Relaxed structures: I41/a BaMoO4(112) on P-43m Cu3VS4(100)

1 cell of BaMoO4(112) on 2 of Cu3VS4(100), with [11-1] along [011]; the film is strained by +1.4% and −4.4% in the plane and +1.4% along its normal. The learned potential PET-MAD placed the film on the substrate, for up to three pairs of terminations. DFT then relaxed up to 6 Å on each side of the interface, with the rest of the substrate held and the rest of the film rigid, and the same atoms of each slab alone.

The interface (12 Ba, 30 Cu, 12 Mo, 48 O, 40 S and 10 V atoms), relaxed in r2SCAN+rVV10:
152
Lattice="5.3421 5.3421 0 -5.3421 5.3421 0 0 0 60.48" pbc="T T F"
Cu 2.665 2.666 6.635
S 1.368 1.368 7.797
S -1.421 3.92 7.77
S 1.411 6.751 7.771
S -1.375 9.304 7.798
V 2.668 8.008 9.01
Cu -0.009 2.705 9.063
Cu -2.638 5.33 9.062
Cu 2.629 5.346 9.065
V -2.674 8.008 9.115
Cu 0.004 7.966 9.065
S 3.941 6.736 10.319
S 1.395 9.279 10.32
S 1.396 3.938 10.359
S -1.406 6.737 10.361
Cu -2.669 2.671 11.723
Cu 2.669 2.674 11.759
S 1.397 1.397 13.14
S -1.397 3.945 13.14
S 3.945 3.945 13.14
S 1.397 6.739 13.14
V -2.671 2.671 14.414
Cu 0 2.671 14.414
V 2.671 2.671 14.414
Cu -2.671 5.342 14.414
Cu 2.671 5.342 14.414
Cu 0 8.013 14.414
S -1.397 1.397 15.688
S -3.945 3.945 15.688
S 1.397 3.945 15.688
S -1.397 6.739 15.688
Cu -2.671 2.671 17.085
Cu 2.671 2.671 17.085
S 1.397 1.397 18.482
S -1.397 3.945 18.482
S 3.945 3.945 18.482
S 1.397 6.739 18.482
V -2.671 2.671 19.756
Cu 0 2.671 19.756
V 2.671 2.671 19.756
Cu -2.671 5.342 19.756
Cu 2.671 5.342 19.756
Cu 0 8.013 19.756
S -1.397 1.397 21.03
S -3.945 3.945 21.03
S 1.397 3.945 21.03
S -1.397 6.739 21.03
Cu -2.671 2.671 22.427
Cu 2.671 2.671 22.427
S 1.397 1.397 23.824
S -1.397 3.945 23.824
S 3.945 3.945 23.824
S 1.397 6.739 23.824
V -2.671 2.671 25.098
Cu 0 2.671 25.098
V 2.671 2.671 25.098
Cu -2.671 5.342 25.098
Cu 2.671 5.342 25.098
Cu 0 8.013 25.098
S -1.397 1.397 26.372
S -3.945 3.945 26.372
S 1.397 3.945 26.372
S -1.397 6.739 26.372
Cu -2.658 8.01 27.784
Cu 2.661 8.018 27.754
S -1.41 3.97 29.139
S 1.369 6.759 29.149
S -3.898 6.717 29.187
S -1.384 9.267 29.192
V -2.666 2.674 30.394
Cu 0.013 2.694 30.359
Cu 2.63 5.336 30.387
V 2.666 2.685 30.497
Cu -2.603 5.368 30.507
Cu -0.015 7.982 30.503
S -1.355 1.361 31.615
S -3.927 3.95 31.721
S 1.368 3.953 31.663
S -1.437 6.809 31.852
Cu -2.504 2.725 32.914
O -1.092 3.997 33.737
O 1.991 7.312 34.515
O 1.843 4.421 34.71
Ba 1.027 1.989 35.136
Ba -0.207 8.566 35.121
O 4.306 5.7 35.216
Mo -1.586 4.532 35.324
O -3.347 4.831 35.318
Mo 2.545 5.857 35.392
O -0.765 6.042 35.792
O -1.043 3.201 36.362
O 3 3.088 36.908
O 2.115 6.056 37.094
O 0.742 0.901 37.685
O 0.486 8.738 37.874
O -2.36 4.617 38.502
Mo 2.548 3.431 38.596
Mo -4.109 4.826 38.618
Ba -0.137 6.175 38.592
Ba -1.431 2.095 38.721
O 0.808 3.7 38.743
O 3.425 4.8 39.297
O -2.36 7.348 39.538
O -4.525 5.075 40.335
O 1.717 7.341 40.295
O -0.446 5.079 41.094
O -0.827 2.247 41.345
O 1.772 3.388 41.869
Mo 0.029 3.646 42.018
Ba 4.015 4.989 41.996
Ba -2.649 6.266 42.03
Mo 1.336 7.61 42.008
O -0.407 7.869 42.162
O -3.149 3.667 42.679
O 1.815 6.181 42.936
O 0.549 0.832 43.692
O -0.35 3.908 43.733
O 3.729 3.911 44.492
O -1.994 6.422 44.743
O 0.605 7.563 45.267
Mo 0.168 1.1 45.406
Ba -2.494 3.821 45.394
Ba 1.526 5.098 45.428
Mo -1.138 7.821 45.416
O 3.768 6.701 45.56
O 1.026 2.5 46.076
O -4.695 5.014 46.333
O -0.618 5.007 47.09
O -1.517 8.083 47.13
O 2.561 8.086 47.89
O 2.18 5.255 48.14
O -0.599 1.098 48.837
Ba 1.686 2.668 48.822
Mo -1.078 5.274 48.779
O -2.824 5.462 48.843
Mo 2.987 6.668 48.841
Ba 0.306 9.288 48.904
O -0.392 6.737 49.517
O -0.546 3.911 49.77
O 2.439 7.008 50.485
O 3.419 4.021 50.581
O 1.394 1.476 51.202
O 1.052 9.307 51.677
Ba -0.866 2.648 52.154
Ba 0.266 6.77 52.173
Mo 2.942 4.211 52.294
Mo -3.58 5.477 52.316
O 1.164 4.236 52.432
O -1.822 5.157 52.526
O 3.375 5.789 52.941
O -1.664 8.252 53.204
O -4.359 5.909 53.781

The strained slab of I41/a BaMoO4(112) alone (12 Ba, 12 Mo and 48 O atoms), relaxed in r2SCAN+rVV10:
72
Lattice="5.3421 5.3421 0 -5.3421 5.3421 0 0 0 33.6" pbc="T T F"
O -0.783 4.162 6.739
O 1.899 7.191 7.331
O 2.165 4.313 7.572
O -3.312 4.925 8.004
O 4.386 5.853 8.132
Mo -1.553 4.605 8.206
Mo 2.606 5.877 8.242
Ba 1.075 2.101 8.345
Ba -0.06 8.659 8.33
O -0.833 6.12 8.828
O -1.172 3.276 9.332
O 2.11 6.056 9.95
O 3.099 3.101 10.024
O 0.768 0.851 10.739
O 0.589 8.706 10.981
Ba -0.107 6.151 11.602
Ba -1.475 2.077 11.697
Mo 2.554 3.432 11.673
O 0.797 3.656 11.699
O -2.312 4.627 11.662
Mo -4.058 4.819 11.725
O 3.366 4.837 12.384
O -2.359 7.352 12.617
O -4.524 5.079 13.414
O 1.718 7.345 13.374
O -0.445 5.082 14.173
O -0.826 2.251 14.424
O 1.773 3.392 14.948
Mo 0.03 3.65 15.097
Ba 4.016 4.992 15.075
Ba -2.648 6.269 15.109
Mo 1.337 7.613 15.087
O -0.406 7.872 15.241
O -3.148 3.671 15.758
O 1.816 6.185 16.015
O 0.551 0.836 16.771
O -0.349 3.912 16.812
O 3.73 3.915 17.571
O -1.993 6.426 17.822
O 0.606 7.566 18.346
Mo 0.17 1.104 18.485
Ba -2.493 3.825 18.473
Ba 1.527 5.102 18.507
Mo -1.137 7.825 18.495
O 3.769 6.705 18.639
O 1.027 2.504 19.155
O -4.694 5.018 19.412
O -0.617 5.011 20.169
O -1.516 8.086 20.209
O 2.563 8.09 20.969
O 2.182 5.258 21.219
O -0.597 1.102 21.916
Ba 1.687 2.672 21.901
Mo -1.077 5.278 21.858
O -2.823 5.465 21.922
Mo 2.988 6.672 21.92
Ba 0.307 9.291 21.983
O -0.391 6.74 22.596
O -0.545 3.914 22.85
O 2.44 7.012 23.564
O 3.421 4.024 23.66
O 1.395 1.48 24.281
O 1.053 9.311 24.756
Ba -0.865 2.652 25.233
Ba 0.267 6.774 25.252
Mo 2.943 4.215 25.373
Mo -3.579 5.48 25.395
O 1.165 4.239 25.511
O -1.821 5.161 25.605
O 3.376 5.793 26.02
O -1.663 8.256 26.283
O -4.358 5.912 26.86
